Relaxed point defects in WTe2 (R3m)

Each is one defect in a periodic cell, named by the atoms that it adds and removes. Nearby atoms may have rearranged, and its site needn't be the most stable one. Unless it was free, the lattice is the bulk crystal's, which may come from another functional.

One Te vacancy (Te49W25), relaxed in r2SCAN+rVV10:
74
Lattice="-8.8564 -5.1132 7.1504 0 10.2265 7.1504 -17.7127 10.2265 7.1504" pbc="T T T"
Te -3.55 2.05 1.799
Te -7.059 -0.002 5.342
Te -8.856 3.055 5.349
Te -5.299 3.059 5.325
Te -10.639 6.142 5.349
Te -7.074 6.142 5.349
Te -3.528 6.114 5.342
W -8.856 1.007 7.135
W -10.642 4.082 7.131
W -7.071 4.082 7.131
W -12.412 7.166 7.135
W -8.856 7.175 7.131
W -5.3 7.166 7.135
Te -14.217 0.033 8.935
Te -10.641 -0.001 8.93
Te -15.936 3.011 8.935
Te -12.404 3.065 8.938
Te -8.856 3.064 8.923
Te -17.713 6.127 8.949
Te -14.178 6.124 8.93
Te -10.631 6.138 8.923
Te -7.081 6.138 8.923
Te -19.481 9.206 8.926
Te -15.945 9.206 8.926
Te -12.393 9.216 8.93
Te -8.856 9.21 8.938
Te -5.32 9.216 8.93
Te -17.713 12.268 8.926
Te -14.162 12.276 8.949
Te -10.576 12.296 8.935
Te -7.137 12.296 8.935
Te -21.244 4.114 12.492
Te -17.713 4.108 12.475
Te -14.182 4.114 12.492
Te -10.636 4.086 12.494
Te -22.988 7.181 12.498
Te -12.437 7.181 12.498
Te -8.856 7.168 12.494
Te -19.406 7.276 12.545
Te -16.019 7.276 12.545
Te -21.115 10.235 12.545
Te -14.311 10.235 12.545
Te -10.654 10.225 12.492
Te -19.421 13.168 12.545
Te -16.004 13.168 12.545
Te -12.414 13.286 12.475
Te -17.713 16.318 12.498
Te -14.184 16.341 12.492
W -23.018 5.128 14.287
W -19.46 5.128 14.288
W -15.966 5.128 14.288
W -12.408 5.128 14.287
W -8.856 5.113 14.276
W -24.78 8.181 14.287
W -21.227 8.197 14.321
W -14.198 8.197 14.321
W -10.645 8.181 14.287
W -23.002 11.263 14.288
W -12.424 11.263 14.288
W -21.255 14.289 14.288
W -17.713 14.285 14.321
W -14.171 14.289 14.288
W -19.475 17.37 14.287
W -15.95 17.37 14.287
W -17.713 8.446 14.372
W -19.255 11.117 14.372
W -16.171 11.117 14.372
Te -24.784 10.226 16.081
Te -21.208 10.259 16.086
Te -19.489 13.237 16.086
Te -23.021 13.291 16.089
Te -21.248 16.351 16.081
Te -17.713 10.226 16.391
Te -24.79 14.312 19.644
